Relaxed structures from a DFT study of these cases:
- the reaction Y* + F* + HCOOH(g) → Y(HCOO)* + HF(g) at a top Y atom (originally bonded to 8 F) on YF3(010)
- the reaction Y(HCOO)* + 2 F* → Y vacancy + YF2(HCOO)(g) at a top Y atom (originally bonded to 8 F) on YF3(010)
- the reaction Y* + 3 F* → Y vacancy + YF3(g) at a top Y atom (originally bonded to 8 F) on YF3(010)
- the reaction Y* + 3 F* + HCOOH(g) → Y vacancy + YF2(HCOO)(g) + HF(g) at a top Y atom (originally bonded to 8 F) on YF3(010)
- the etch reaction YF3(s) + HCOOH(g) → YF2(HCOO)(g) + HF(g) of bulk YF3 (Pnma)
- a top Y atom (originally bonded to 8 F) carrying 1 HCOO (the surface has 1 F fewer) on YF3(010)

They can include metastable forms and reference structures, such as a clean host or a free molecule. Learned potentials proposed many of the starting structures, and made any amorphous part.

A slab (CF107HO2Y36), relaxed in r2SCAN+rVV10 with the first 36 atoms held:
147
Lattice="13.0249 0 0 4.3416 12.7437 0 0 0 30" pbc="T T F"
F 1.567 1.014 6
F 5.909 1.014 6
F 10.25 1.014 6
F 4.946 4.2 6
F 9.287 4.2 6
F 13.629 4.2 6
F 5.909 7.386 6
F 10.25 7.386 6
F 14.592 7.386 6
F 4.946 10.572 6
F 9.287 10.572 6
F 13.629 10.572 6
F 3.89 0.137 7.216
F 8.231 0.137 7.216
F 12.573 0.137 7.216
F 2.623 3.323 7.216
F 6.965 3.323 7.216
F 11.306 3.323 7.216
F 3.889 6.509 7.216
F 8.231 6.509 7.216
F 12.573 6.509 7.216
F 6.965 9.695 7.216
F 11.306 9.695 7.216
F 15.648 9.695 7.216
Y 4.694 2.387 7.258
Y 9.035 2.386 7.258
Y 13.377 2.387 7.258
Y 6.161 5.572 7.258
Y 10.502 5.572 7.258
Y 14.844 5.572 7.258
Y 4.694 8.758 7.258
Y 9.035 8.758 7.258
Y 13.377 8.758 7.258
Y 6.161 11.944 7.258
Y 10.502 11.944 7.258
Y 14.844 11.944 7.258
F 1.62 1.059 8.57
F 5.963 1.057 8.57
F 10.302 1.056 8.571
F 4.895 4.246 8.57
F 9.233 4.244 8.571
F 13.577 4.243 8.571
F 5.96 7.428 8.571
F 10.302 7.43 8.575
F 14.64 7.429 8.575
F 4.895 10.611 8.573
F 9.234 10.616 8.569
F 13.577 10.612 8.577
F 3.823 2.144 9.388
F 8.164 2.14 9.389
F 12.502 2.139 9.387
F 2.694 5.334 9.393
F 7.036 5.33 9.394
F 11.375 5.328 9.392
F 3.82 8.508 9.397
F 8.158 8.515 9.386
F 12.5 8.514 9.399
F 7.032 11.702 9.383
F 11.374 11.693 9.395
F 15.72 11.698 9.387
Y 2.46 0.837 10.681
Y 6.805 0.829 10.681
Y 11.143 0.828 10.681
F 1.794 3.046 10.676
F 10.476 3.045 10.682
F 6.141 3.051 10.68
Y 4.054 4.021 10.682
Y 8.392 4.017 10.681
Y 12.735 4.012 10.68
F 4.726 6.232 10.695
F 9.066 6.234 10.695
F 13.396 6.225 10.686
Y 6.801 7.205 10.682
Y 11.151 7.208 10.693
Y 15.471 7.207 10.701
F 6.139 9.418 10.688
F 10.468 9.415 10.7
F 14.822 9.42 10.687
Y 4.048 10.386 10.685
Y 8.386 10.399 10.671
Y 12.736 10.379 10.711
F 4.716 12.602 10.683
F 9.053 12.609 10.679
F 13.4 12.601 10.69
F 3.821 2.146 11.975
F 8.16 2.143 11.975
F 12.504 2.134 11.973
F 2.694 5.322 11.974
F 7.049 5.338 11.989
F 11.37 5.317 11.975
F 3.817 8.507 11.987
F 8.183 8.512 11.963
F 12.497 8.498 11.994
F 7.014 11.701 11.964
F 11.364 11.704 11.977
F 15.712 11.694 11.971
F 1.626 1.061 12.795
F 5.958 1.063 12.794
F 10.303 1.06 12.792
F 4.908 4.241 12.795
F 9.232 4.237 12.799
F 13.581 4.227 12.791
F 5.989 7.448 12.805
F 10.319 7.413 12.848
F 14.626 7.421 12.815
F 4.883 10.606 12.803
F 13.568 10.6 12.817
F 9.189 10.651 12.791
F 12.581 0.131 14.145
F 8.217 0.163 14.139
Y 4.698 2.39 14.109
Y 9.028 2.372 14.109
Y 13.382 2.378 14.108
F 11.31 3.326 14.138
Y 10.518 5.532 14.089
Y 6.171 5.58 14.111
Y 14.858 5.56 14.105
F 3.931 6.486 14.119
Y 4.676 8.751 14.119
Y 9.017 8.79 14.065
F 6.97 9.703 14.138
F 11.248 9.729 14.057
Y 6.156 11.943 14.104
Y 10.5 11.949 14.106
Y 14.844 11.938 14.101
F 3.89 0.132 14.156
F 2.634 3.312 14.151
F 6.973 3.329 14.158
F 12.578 6.43 14.171
F 8.285 6.53 14.188
Y 13.348 8.745 14.224
F 15.65 9.703 14.193
F 1.569 1.008 15.37
F 5.906 1.018 15.372
F 10.254 1.019 15.361
F 4.956 4.207 15.367
F 9.304 4.194 15.373
F 13.642 4.173 15.373
F 14.693 7.339 15.355
F 5.919 7.39 15.372
F 9.298 10.549 15.384
F 4.965 10.563 15.374
F 13.618 10.648 15.369
O 10.261 7.428 15.592
O 12.21 8.335 16.231
C 11.096 7.883 16.472
H 10.749 7.848 17.515

A slab (CF107HO2Y36), relaxed in r2SCAN+rVV10 with the first 36 atoms held:
147
Lattice="13.0249 0 0 4.3416 12.7437 0 0 0 30" pbc="T T F"
F 1.567 1.014 6
F 5.909 1.014 6
F 10.25 1.014 6
F 4.946 4.2 6
F 9.287 4.2 6
F 13.629 4.2 6
F 5.909 7.386 6
F 10.25 7.386 6
F 14.592 7.386 6
F 4.946 10.572 6
F 9.287 10.572 6
F 13.629 10.572 6
F 3.89 0.137 7.216
F 8.231 0.137 7.216
F 12.573 0.137 7.216
F 2.623 3.323 7.216
F 6.965 3.323 7.216
F 11.306 3.323 7.216
F 3.889 6.509 7.216
F 8.231 6.509 7.216
F 12.573 6.509 7.216
F 6.965 9.695 7.216
F 11.306 9.695 7.216
F 15.648 9.695 7.216
Y 4.694 2.387 7.258
Y 9.035 2.386 7.258
Y 13.377 2.387 7.258
Y 6.161 5.572 7.258
Y 10.502 5.572 7.258
Y 14.844 5.572 7.258
Y 4.694 8.758 7.258
Y 9.035 8.758 7.258
Y 13.377 8.758 7.258
Y 6.161 11.944 7.258
Y 10.502 11.944 7.258
Y 14.844 11.944 7.258
F 1.621 1.059 8.571
F 5.96 1.06 8.571
F 10.302 1.057 8.57
F 4.895 4.242 8.571
F 9.239 4.243 8.575
F 13.577 4.244 8.575
F 5.96 7.426 8.573
F 10.301 7.425 8.577
F 14.645 7.43 8.569
F 4.895 10.616 8.57
F 9.234 10.615 8.571
F 13.575 10.614 8.57
F 3.819 2.145 9.394
F 8.16 2.147 9.393
F 12.503 2.142 9.392
F 2.697 5.33 9.386
F 7.034 5.323 9.397
F 11.379 5.327 9.398
F 3.824 8.516 9.384
F 8.159 8.513 9.387
F 12.503 8.506 9.394
F 7.033 11.7 9.389
F 11.371 11.699 9.388
F 15.72 11.699 9.386
Y 2.462 0.833 10.682
Y 6.802 0.834 10.682
Y 11.14 0.827 10.68
F 1.788 3.049 10.695
F 6.129 3.047 10.695
F 10.482 3.039 10.687
Y 4.054 4.021 10.682
Y 8.407 4.021 10.701
Y 12.728 4.021 10.693
F 4.716 6.234 10.689
F 9.057 6.233 10.686
F 13.411 6.228 10.7
Y 2.467 7.215 10.672
Y 6.807 7.201 10.685
Y 11.142 7.192 10.71
F 6.141 9.419 10.685
F 10.478 9.415 10.69
F 14.824 9.421 10.677
Y 4.057 10.394 10.682
Y 8.393 10.389 10.681
Y 12.729 10.386 10.68
F 4.722 12.606 10.682
F 9.054 12.611 10.681
F 13.401 12.599 10.676
F 8.162 2.134 11.973
F 12.507 2.13 11.976
F 3.805 2.155 11.99
F 2.671 5.327 11.963
F 7.038 5.324 11.989
F 11.381 5.31 11.992
F 3.841 8.518 11.967
F 8.169 8.509 11.971
F 12.512 8.514 11.976
F 7.033 11.7 11.976
F 11.374 11.703 11.972
F 15.721 11.694 11.974
F 1.621 1.049 12.801
F 10.298 1.04 12.792
F 5.946 1.058 12.792
F 9.252 4.234 12.815
F 13.561 4.225 12.849
F 4.866 4.265 12.806
F 5.972 7.423 12.804
F 10.311 7.412 12.816
F 14.689 7.466 12.793
F 4.894 10.622 12.8
F 9.226 10.625 12.789
F 13.58 10.612 12.793
F 8.221 0.123 14.148
F 12.57 0.137 14.143
Y 13.359 2.345 14.09
Y 4.685 2.397 14.111
Y 9.019 2.372 14.105
F 6.924 3.302 14.117
Y 6.18 5.568 14.12
Y 14.863 5.603 14.065
F 3.885 6.519 14.139
F 12.629 6.537 14.054
Y 4.7 8.759 14.106
Y 9.043 8.756 14.099
Y 13.369 8.758 14.106
F 6.959 9.69 14.147
F 11.312 9.724 14.133
Y 6.173 11.931 14.113
Y 10.495 11.948 14.105
Y 14.839 11.935 14.109
F 3.878 0.15 14.156
F 11.301 3.242 14.172
F 2.571 3.344 14.19
Y 10.53 5.557 14.225
F 8.23 6.52 14.196
F 15.653 9.688 14.16
F 1.549 1.006 15.376
F 5.898 1.023 15.365
F 10.235 0.986 15.374
F 4.938 4.207 15.373
F 9.184 4.153 15.355
F 5.889 7.38 15.377
F 14.576 7.36 15.385
F 10.267 7.463 15.367
F 4.95 10.574 15.372
F 9.277 10.581 15.358
F 13.632 10.563 15.373
O 13.617 4.24 15.593
O 11.669 5.147 16.231
C 12.783 4.697 16.472
H 13.13 4.663 17.516

A slab (CF107HO2Y36), relaxed in r2SCAN+rVV10 with the first 36 atoms held:
147
Lattice="13.0249 0 0 4.3416 12.7437 0 0 0 30" pbc="T T F"
F 1.567 1.014 6
F 5.909 1.014 6
F 10.25 1.014 6
F 4.946 4.2 6
F 9.287 4.2 6
F 13.629 4.2 6
F 5.909 7.386 6
F 10.25 7.386 6
F 14.592 7.386 6
F 4.946 10.572 6
F 9.287 10.572 6
F 13.629 10.572 6
F 3.89 0.137 7.216
F 8.231 0.137 7.216
F 12.573 0.137 7.216
F 2.623 3.323 7.216
F 6.965 3.323 7.216
F 11.306 3.323 7.216
F 3.889 6.509 7.216
F 8.231 6.509 7.216
F 12.573 6.509 7.216
F 6.965 9.695 7.216
F 11.306 9.695 7.216
F 15.648 9.695 7.216
Y 4.694 2.387 7.258
Y 9.035 2.386 7.258
Y 13.377 2.387 7.258
Y 6.161 5.572 7.258
Y 10.502 5.572 7.258
Y 14.844 5.572 7.258
Y 4.694 8.758 7.258
Y 9.035 8.758 7.258
Y 13.377 8.758 7.258
Y 6.161 11.944 7.258
Y 10.502 11.944 7.258
Y 14.844 11.944 7.258
F 1.621 1.057 8.57
F 5.961 1.057 8.57
F 10.302 1.056 8.571
F 4.894 4.245 8.571
F 9.235 4.244 8.572
F 13.575 4.245 8.568
F 5.96 7.429 8.573
F 10.3 7.43 8.577
F 14.642 7.43 8.572
F 4.894 10.614 8.572
F 9.235 10.613 8.574
F 13.576 10.612 8.571
F 3.823 2.142 9.389
F 8.16 2.14 9.386
F 12.503 2.141 9.386
F 2.691 5.329 9.39
F 7.039 5.33 9.393
F 11.375 5.337 9.393
F 3.818 8.515 9.39
F 8.16 8.511 9.394
F 12.499 8.51 9.399
F 7.033 11.697 9.392
F 11.375 11.697 9.388
F 15.716 11.698 9.388
Y 2.464 0.831 10.682
Y 6.801 0.83 10.678
Y 11.144 0.831 10.684
F 1.793 3.046 10.678
F 6.138 3.049 10.682
F 10.476 3.043 10.677
Y 4.05 4.022 10.683
Y 8.39 4.012 10.683
Y 12.735 4.018 10.675
F 4.719 6.233 10.686
F 9.065 6.232 10.703
F 13.397 6.236 10.694
Y 2.46 7.206 10.685
Y 6.805 7.205 10.69
Y 11.131 7.212 10.705
F 6.138 9.418 10.691
F 10.473 9.416 10.69
F 14.815 9.418 10.689
Y 4.051 10.391 10.684
Y 8.389 10.384 10.694
Y 12.734 10.389 10.683
F 4.715 12.605 10.683
F 9.058 12.603 10.686
F 13.4 12.601 10.681
F 8.161 2.129 11.971
F 12.502 2.141 11.972
F 3.817 2.151 11.974
F 2.686 5.327 11.975
F 7.044 5.328 11.984
F 11.365 5.319 11.964
F 3.826 8.513 11.975
F 8.17 8.499 11.988
F 12.487 8.521 11.99
F 7.03 11.7 11.978
F 11.371 11.696 11.974
F 15.706 11.694 11.974
F 10.301 1.049 12.799
F 1.618 1.058 12.792
F 5.963 1.07 12.787
F 9.236 4.21 12.796
F 13.568 4.242 12.791
F 4.895 4.254 12.796
F 5.969 7.427 12.802
F 14.646 7.441 12.796
F 4.878 10.627 12.796
F 9.231 10.612 12.801
F 13.559 10.615 12.807
F 10.316 7.425 12.896
F 12.572 0.142 14.148
F 3.879 0.179 14.129
Y 4.691 2.397 14.105
Y 9.017 2.358 14.113
Y 13.385 2.382 14.105
F 6.966 3.326 14.149
F 11.309 3.295 14.141
Y 10.536 5.501 14.088
Y 6.173 5.576 14.114
Y 14.836 5.578 14.104
F 3.874 6.514 14.144
F 12.586 6.497 14.114
Y 4.689 8.76 14.11
Y 13.367 8.756 14.115
F 6.938 9.714 14.119
Y 6.161 11.947 14.112
Y 14.85 11.935 14.112
Y 10.495 11.959 14.098
F 8.232 0.129 14.15
F 2.617 3.33 14.153
F 8.279 6.47 14.181
Y 8.984 8.781 14.173
F 11.275 9.648 14.234
F 15.64 9.69 14.151
F 9.257 10.682 15.342
F 1.564 1.016 15.372
F 5.917 1.032 15.356
F 10.244 0.999 15.374
F 4.951 4.209 15.369
F 9.3 4.161 15.378
F 13.611 4.203 15.361
F 5.889 7.378 15.356
F 14.573 7.384 15.375
F 4.932 10.579 15.363
F 13.628 10.569 15.374
O 10.399 7.135 15.679
O 8.619 8.202 16.433
C 9.556 7.416 16.61
H 9.703 6.937 17.589

A slab (CF107HO2Y36), relaxed in r2SCAN+rVV10 with the first 36 atoms held:
147
Lattice="13.0249 0 0 4.3416 12.7437 0 0 0 30" pbc="T T F"
F 1.567 1.014 6
F 5.909 1.014 6
F 10.25 1.014 6
F 4.946 4.2 6
F 9.287 4.2 6
F 13.629 4.2 6
F 5.909 7.386 6
F 10.25 7.386 6
F 14.592 7.386 6
F 4.946 10.572 6
F 9.287 10.572 6
F 13.629 10.572 6
F 3.89 0.137 7.216
F 8.231 0.137 7.216
F 12.573 0.137 7.216
F 2.623 3.323 7.216
F 6.965 3.323 7.216
F 11.306 3.323 7.216
F 3.889 6.509 7.216
F 8.231 6.509 7.216
F 12.573 6.509 7.216
F 6.965 9.695 7.216
F 11.306 9.695 7.216
F 15.648 9.695 7.216
Y 4.694 2.387 7.258
Y 9.035 2.386 7.258
Y 13.377 2.387 7.258
Y 6.161 5.572 7.258
Y 10.502 5.572 7.258
Y 14.844 5.572 7.258
Y 4.694 8.758 7.258
Y 9.035 8.758 7.258
Y 13.377 8.758 7.258
Y 6.161 11.944 7.258
Y 10.502 11.944 7.258
Y 14.844 11.944 7.258
F 1.618 1.059 8.572
F 5.963 1.06 8.568
F 10.303 1.058 8.572
F 4.895 4.244 8.572
F 9.239 4.244 8.578
F 13.577 4.243 8.573
F 5.961 7.426 8.571
F 10.302 7.427 8.574
F 14.644 7.428 8.572
F 4.894 10.614 8.571
F 9.233 10.616 8.57
F 13.577 10.614 8.571
F 3.822 2.142 9.389
F 12.499 2.145 9.394
F 8.162 2.151 9.392
F 2.695 5.329 9.391
F 7.039 5.323 9.397
F 11.376 5.326 9.395
F 3.823 8.511 9.389
F 8.161 8.511 9.387
F 12.503 8.512 9.392
F 7.031 11.701 9.389
F 11.375 11.698 9.385
F 15.72 11.697 9.387
Y 2.461 0.835 10.685
Y 6.803 0.832 10.674
Y 11.148 0.827 10.683
F 1.793 3.046 10.687
F 6.14 3.05 10.693
F 10.473 3.046 10.703
Y 4.052 4.019 10.685
Y 8.407 4.025 10.705
Y 12.732 4.02 10.69
F 4.723 6.231 10.689
F 9.063 6.23 10.689
F 13.4 6.232 10.692
Y 2.462 7.205 10.686
Y 6.804 7.202 10.682
Y 11.146 7.199 10.694
F 6.141 9.418 10.683
F 10.476 9.416 10.685
F 14.824 9.417 10.683
Y 4.055 10.388 10.683
Y 8.39 10.39 10.678
Y 12.734 10.387 10.684
F 4.718 12.607 10.683
F 9.059 12.605 10.678
F 13.404 12.601 10.677
F 3.825 2.141 11.975
F 8.173 2.133 11.963
F 12.495 2.141 11.985
F 2.688 5.327 11.976
F 7.049 5.333 11.989
F 11.367 5.315 11.988
F 3.836 8.51 11.975
F 8.164 8.508 11.972
F 12.506 8.513 11.978
F 7.031 11.703 11.976
F 11.375 11.7 11.968
F 15.724 11.69 11.973
F 10.302 1.025 12.796
F 1.616 1.063 12.798
F 5.968 1.059 12.789
F 13.569 4.242 12.803
F 4.89 4.254 12.795
F 5.982 7.429 12.806
F 10.304 7.427 12.802
F 14.659 7.44 12.797
F 4.894 10.618 12.797
F 9.225 10.623 12.785
F 13.587 10.61 12.796
F 9.221 4.239 12.895
F 8.229 0.111 14.141
Y 9.001 2.315 14.088
Y 4.7 2.391 14.104
Y 13.366 2.39 14.115
F 2.637 3.325 14.144
F 6.951 3.313 14.115
Y 6.167 5.57 14.115
Y 14.852 5.574 14.111
F 12.597 6.527 14.12
Y 4.703 8.758 14.111
Y 9.03 8.768 14.098
Y 13.373 8.757 14.113
F 6.955 9.698 14.148
F 11.316 9.736 14.131
Y 10.494 11.943 14.101
Y 14.866 11.918 14.113
Y 6.16 11.951 14.11
F 3.89 0.147 14.15
F 12.577 0.134 14.153
F 11.26 3.285 14.181
Y 10.552 5.595 14.173
F 3.901 6.508 14.153
F 8.26 6.46 14.23
F 15.659 9.689 14.151
F 10.273 7.495 15.342
F 1.562 1.019 15.37
F 5.923 1.018 15.361
F 10.241 0.979 15.377
F 4.961 4.199 15.375
F 13.651 4.191 15.358
F 5.918 7.387 15.373
F 14.602 7.389 15.366
F 4.943 10.577 15.369
F 9.274 10.581 15.357
F 13.646 10.562 15.378
O 9.14 3.95 15.679
O 10.92 5.016 16.432
C 9.982 4.231 16.61
H 9.836 3.752 17.589
